Relaxed structures: P21/m PbTi3O7(101) on R-3m RbHoS2(11-20)

2 cells of PbTi3O7(101) on 2 of RbHoS2(11-20), with [010] along [1-10-1]; the film is strained by +4.4% and −0.2% in the plane and −1.3% along its normal. The learned potential PET-MAD placed the film on the substrate, for up to three pairs of terminations. DFT then relaxed up to 6 Å on each side of the interface, with the rest of the substrate held and the rest of the film rigid, and the same atoms of each slab alone.

The interface (18 Ho, 112 O, 16 Pb, 18 Rb, 36 S and 48 Ti atoms), relaxed in r2SCAN+rVV10:
248
Lattice="2.3224 7.6049 0 -11.6119 7.6049 0 0 0 53.76" pbc="T T F"
Rb 0.001 0.001 7.16
Rb -4.644 7.606 7.16
S -7.133 5.215 7.444
S -0.166 5.215 7.444
S -9.119 10 7.444
S -2.151 10 7.444
Ho -2.32 3.806 7.861
Ho -6.965 11.411 7.861
Ho -5.805 3.805 9.376
Ho 1.162 3.805 9.376
Rb -8.127 7.606 9.417
Rb -1.16 7.606 9.417
S -1.11 2.247 9.556
S -3.532 5.362 9.556
S -5.755 9.852 9.556
S -8.177 12.967 9.556
S -6.972 5.257 11.531
S -0.005 5.257 11.531
S -9.282 9.954 11.53
S -2.315 9.954 11.53
Ho -2.322 3.804 11.607
Rb -11.608 7.604 11.571
Rb -4.641 7.604 11.571
Ho -6.967 11.409 11.607
S -1.161 2.338 13.577
Ho -5.806 3.802 13.577
Ho 1.161 3.802 13.577
S -3.484 5.267 13.577
Rb -8.128 7.605 13.577
Rb -1.161 7.605 13.577
S -5.806 9.943 13.577
S -8.128 12.872 13.577
Rb 0 0 15.588
Ho -2.322 3.802 15.588
S -6.967 5.267 15.588
S 0 5.267 15.588
Rb -4.645 7.605 15.588
S -9.29 9.943 15.588
S -2.322 9.943 15.588
Ho -6.967 11.407 15.588
S -1.161 2.338 17.6
Ho -5.806 3.802 17.6
Ho 1.161 3.802 17.6
S -3.484 5.267 17.6
Rb -8.128 7.605 17.6
Rb -1.161 7.605 17.6
S -5.806 9.943 17.6
S -8.128 12.872 17.6
Ho -6.953 11.419 19.526
Rb -0.046 0.04 19.617
Ho -2.337 3.793 19.601
S -6.981 5.269 19.594
Rb -4.625 7.609 19.581
S -9.273 9.948 19.631
S -2.33 9.929 19.628
S 0.022 5.272 19.654
S -3.556 5.303 21.478
S -1.112 2.402 21.629
S -5.801 9.914 21.569
Ho -10.438 11.413 21.643
S -8.129 12.932 21.57
Ho -5.79 3.838 21.673
Rb -8.109 7.601 21.678
Rb -1.171 7.576 22.015
Ho -6.9 11.463 23.289
Ho -2.345 4.01 23.534
S -7.107 5.224 23.628
Rb -11.504 7.763 23.743
S -2.297 10.065 23.652
S 0.259 5.163 23.813
Rb -4.88 7.562 23.812
S -9.055 9.968 23.771
O -2.479 6.117 24.24
O -1.858 2.143 24.853
Pb 0.845 3.276 25.685
Ti -3.301 2.203 25.827
O -3.177 4.219 25.869
Ti -2.379 6.169 25.961
O -1.941 8.07 26.09
O -4.076 6.648 26.481
O -10.693 8.208 26.59
O -9.338 12.514 26.592
O -5.489 9.076 26.74
O -2.902 10.413 26.699
Ti -4.862 4.665 26.826
Pb 1.293 6.955 26.922
Ti -3.643 8.676 26.886
O -6.587 5.301 26.956
O -1.072 5.639 27.43
O -2.341 1.883 27.528
O -6.765 11.523 27.627
O -7.96 7.702 27.656
Ti -6.994 9.456 27.744
Ti -8.127 5.722 27.848
O -8.897 10.062 27.916
Ti -9.8 8.302 28.103
Ti -8.514 12.082 28.149
O -7.689 13.838 28.265
O -4.254 4.667 28.48
O -3.268 8.401 28.564
O -0.056 1.149 29.078
O 1.14 5.107 29.092
Ti -1.838 1.765 29.197
Ti -0.697 5.495 29.163
O -6.418 9.328 29.409
O -7.545 5.517 29.507
O -0.313 7.527 29.642
O -1.458 3.713 29.663
Pb -5.436 6.923 29.816
Pb -4.292 10.72 29.837
O -2.469 6.129 29.927
O -1.347 9.94 29.942
Ti -3.407 4.173 30.098
Ti -2.219 7.971 30.111
O -9.431 8.201 30.141
O -8.305 11.841 30.129
O -4.96 4.74 30.956
Ti -11.005 8.507 31.019
O -3.795 8.54 30.98
Ti -9.843 12.31 31.019
O 0.907 3.024 31.177
O 2.069 6.826 31.177
O -1.301 1.599 31.408
O -0.14 5.402 31.408
Pb -8.803 5.872 31.377
Pb -7.641 9.675 31.377
O -6.761 7.361 31.686
O -5.599 11.163 31.686
Ti -0.92 3.517 31.843
Ti 0.241 7.32 31.843
O -2.744 4.115 31.996
O -1.583 7.917 31.996
O -10.069 8.36 32.704
O -8.908 12.163 32.704
Ti -4.506 4.643 32.872
O -4.231 6.611 32.898
Ti -3.345 8.445 32.872
O -3.07 10.413 32.898
O -6.333 5.167 33.361
Ti -6.043 7.189 33.388
O -5.171 8.969 33.361
Ti -4.881 10.991 33.388
O -0.492 3.43 33.556
O 0.669 7.232 33.556
O -7.811 7.677 34.264
O -6.65 11.479 34.264
Ti -9.641 8.271 34.416
Ti -8.48 12.073 34.416
O -3.803 4.419 34.574
O -2.642 8.222 34.574
O -9.26 10.19 34.848
O -8.099 13.993 34.848
Pb -2.914 2.132 34.882
Pb -1.753 5.934 34.882
O 0.147 1.159 35.084
O 1.308 4.962 35.084
Ti 0.443 3.272 35.239
Ti 1.604 7.075 35.239
O -5.603 7.044 35.328
O -4.442 10.846 35.328
O -1.135 3.589 36.098
O 0.026 7.391 36.098
Ti -7.181 7.369 36.185
Ti -6.02 11.171 36.185
O -8.042 5.688 36.343
O -6.881 9.49 36.343
Pb -4.979 4.734 36.544
Pb -3.818 8.537 36.544
O -9.09 8.066 36.574
O -7.929 11.869 36.574
O -2.937 6.223 36.852
O -1.776 10.025 36.852
Ti -8.709 9.984 37.009
Ti -7.548 13.786 37.009
O -10.532 10.582 37.162
O -9.371 14.384 37.162
O -6.246 7.222 37.87
O -5.085 11.025 37.87
Ti -0.683 3.505 38.038
Ti 0.478 7.307 38.038
O -1.569 1.67 38.064
O -0.408 5.473 38.064
O -2.509 4.029 38.527
O -1.348 7.831 38.527
Ti -3.38 2.248 38.554
Ti -2.219 6.051 38.554
O -8.28 9.897 38.722
O -7.119 13.699 38.722
O -3.988 6.538 39.43
O -2.827 10.341 39.43
Ti -5.818 7.133 39.582
Ti -4.657 10.935 39.582
O 0.02 3.281 39.74
O 1.181 7.083 39.74
O -6.598 5.25 40.014
Pb -10.703 8.598 40.048
O -5.437 9.052 40.014
Pb -9.541 12.401 40.048
O -7.642 7.626 40.25
O -6.48 11.429 40.25
Ti -8.507 5.936 40.405
Ti -7.346 9.739 40.405
O -2.941 2.103 40.495
O -1.78 5.906 40.495
O -8.875 10.113 41.306
O -7.714 13.916 41.306
Ti -3.377 6.244 41.359
Ti -2.216 10.047 41.359
O -4.209 4.571 41.501
O -3.048 8.373 41.501
Pb -1.271 3.621 41.635
Pb -0.11 7.423 41.635
O -5.27 6.936 41.74
O -4.109 10.738 41.74
O -0.298 1.333 41.97
O 0.863 5.136 41.97
Ti -6.103 5.09 42.139
Ti -4.942 8.892 42.139
O -7.838 5.63 42.304
O -6.677 9.432 42.304
O -2.371 6.09 42.979
O -1.21 9.893 42.979
O -9.423 8.189 43.392
Ti -8.476 10.037 43.368
O -8.262 11.992 43.392
Ti -7.314 13.839 43.368
Ti 0.298 1.152 43.64
Ti 1.459 4.954 43.64
O -10.337 10.544 43.811
O -9.175 14.346 43.811
O -5.7 4.904 43.897
O -4.539 8.707 43.897
O -1.232 1.597 44.581
O -0.071 5.399 44.581
Ti -3.014 2.166 44.664
Ti -1.853 5.969 44.664
O -8.704 5.931 44.843
O -7.542 9.733 44.843
O -2.675 4.067 45.079
O -1.513 7.869 45.079
Ti -4.564 4.732 45.393
O -3.624 6.431 45.443
Pb -6.494 7.834 45.388
Ti -3.403 8.534 45.393
O -2.463 10.233 45.443
Pb -5.332 11.637 45.388
O -5.828 4.957 46.559
O -4.667 8.759 46.559

The strained slab of P21/m PbTi3O7(101) alone (112 O, 16 Pb and 48 Ti atoms), relaxed in r2SCAN+rVV10:
176
Lattice="2.3224 7.6049 0 -11.6119 7.6049 0 0 0 35.84" pbc="T T F"
O -2.124 1.739 7.057
O -0.961 5.543 7.059
Ti -3.276 2.255 8.235
O -3.113 4.187 8.198
Ti -2.115 6.058 8.236
O -1.951 7.99 8.198
Pb 0.105 3.797 8.255
Pb 1.267 7.599 8.253
O -4.053 6.555 8.563
O -2.892 10.357 8.563
O -10.77 8.639 8.798
O -9.609 12.447 8.799
Ti -4.828 4.8 8.973
Ti -3.666 8.603 8.973
O -6.636 5.281 9.06
O -5.475 9.083 9.06
O -2.221 1.766 9.729
O -1.06 5.569 9.729
O -8 7.774 9.802
O -6.839 11.577 9.802
Ti -8.178 5.74 9.977
Ti -7.016 9.542 9.977
O -8.904 10.116 10.245
O -7.743 13.918 10.246
Ti -9.809 8.394 10.277
Ti -8.648 12.196 10.277
O -4.337 4.627 10.665
O -3.176 8.428 10.665
O -0.042 1.236 11.331
O 1.119 5.038 11.331
Ti -1.791 1.738 11.494
Ti -0.63 5.541 11.495
O -7.586 5.558 11.645
O -6.426 9.361 11.645
O -1.45 3.721 11.89
O -0.288 7.523 11.89
Pb -5.481 6.946 11.99
Pb -4.32 10.748 11.99
O -2.487 6.149 12.126
O -1.326 9.951 12.126
Ti -3.413 4.194 12.285
Ti -2.251 7.997 12.285
O -9.447 8.168 12.321
O -8.286 11.969 12.32
O -4.952 4.758 13.154
Ti -10.99 8.515 13.225
O -3.791 8.56 13.154
Ti -9.829 12.318 13.225
O 0.922 3.032 13.383
O 2.083 6.834 13.383
O -1.287 1.607 13.614
O -0.126 5.41 13.614
Pb -8.788 5.88 13.583
Pb -7.627 9.683 13.583
O -6.746 7.369 13.892
O -5.585 11.171 13.892
Ti -0.906 3.525 14.049
Ti 0.255 7.328 14.049
O -2.729 4.123 14.202
O -1.568 7.925 14.202
O -10.055 8.368 14.91
O -8.893 12.171 14.91
Ti -4.492 4.651 15.078
O -4.217 6.619 15.104
Ti -3.331 8.454 15.078
O -3.055 10.421 15.104
O -6.318 5.175 15.567
Ti -6.028 7.197 15.594
O -5.157 8.977 15.567
Ti -4.867 10.999 15.594
O -0.478 3.438 15.762
O 0.684 7.24 15.762
O -7.797 7.685 16.47
O -6.636 11.487 16.47
Ti -9.627 8.279 16.622
Ti -8.465 12.081 16.622
O -3.789 4.427 16.78
O -2.627 8.23 16.78
Pb -2.9 2.14 17.088
Pb -1.738 5.942 17.088
O -9.246 10.198 17.054
O -8.085 14.001 17.054
O 0.161 1.167 17.29
O 1.322 4.97 17.29
Ti 0.457 3.28 17.445
Ti 1.618 7.083 17.445
O -5.589 7.052 17.534
O -4.427 10.854 17.534
O -1.121 3.597 18.304
O 0.04 7.399 18.304
Ti -7.167 7.377 18.391
Ti -6.005 11.179 18.391
O -8.028 5.696 18.549
O -6.867 9.498 18.549
Pb -4.965 4.742 18.749
Pb -3.804 8.545 18.749
O -9.075 8.074 18.78
O -7.914 11.877 18.78
O -2.923 6.231 19.058
O -1.761 10.033 19.058
Ti -8.695 9.992 19.215
Ti -7.533 13.794 19.215
O -10.518 10.589 19.368
O -9.357 14.392 19.368
O -6.231 7.23 20.076
O -5.07 11.033 20.076
Ti -0.668 3.513 20.244
Ti 0.493 7.315 20.244
O -1.554 1.678 20.27
O -0.393 5.481 20.27
O -2.495 4.037 20.733
O -1.334 7.839 20.733
Ti -3.366 2.256 20.76
Ti -2.205 6.059 20.76
O -8.266 9.905 20.928
O -7.105 13.707 20.928
O -3.973 6.546 21.636
O -2.812 10.349 21.636
Ti -5.803 7.141 21.788
Ti -4.642 10.943 21.788
O 0.035 3.289 21.946
O 1.196 7.091 21.946
O -6.584 5.258 22.22
O -5.423 9.06 22.22
Pb -10.688 8.606 22.254
Pb -9.527 12.409 22.254
O -7.627 7.634 22.456
O -6.466 11.437 22.456
Ti -8.493 5.944 22.611
Ti -7.332 9.747 22.611
O -2.926 2.111 22.7
O -1.765 5.914 22.7
O -8.861 10.121 23.512
O -7.7 13.924 23.512
Ti -3.363 6.252 23.565
Ti -2.202 10.055 23.565
O -4.194 4.579 23.707
O -3.033 8.381 23.707
Pb -1.257 3.629 23.84
Pb -0.096 7.431 23.84
O -5.256 6.944 23.946
O -4.094 10.746 23.946
O -0.284 1.341 24.176
O 0.877 5.144 24.176
Ti -6.089 5.098 24.345
Ti -4.927 8.9 24.345
O -7.824 5.638 24.51
O -6.663 9.44 24.51
O -2.357 6.098 25.185
O -1.196 9.901 25.185
O -9.409 8.197 25.598
Ti -8.461 10.045 25.574
O -8.248 11.999 25.598
Ti -7.3 13.847 25.574
Ti 0.312 1.16 25.846
Ti 1.473 4.963 25.846
O -10.322 10.552 26.017
O -9.161 14.354 26.017
O -5.686 4.912 26.103
O -4.525 8.715 26.103
O -1.218 1.605 26.787
O -0.057 5.407 26.787
Ti -3 2.174 26.87
Ti -1.839 5.977 26.87
O -8.689 5.939 27.049
O -7.528 9.741 27.049
O -2.66 4.075 27.285
O -1.499 7.877 27.285
Ti -4.55 4.74 27.599
O -3.61 6.439 27.649
Pb -6.479 7.842 27.594
Ti -3.389 8.542 27.599
O -2.449 10.242 27.649
Pb -5.318 11.645 27.594
O -5.813 4.965 28.765
O -4.652 8.767 28.765
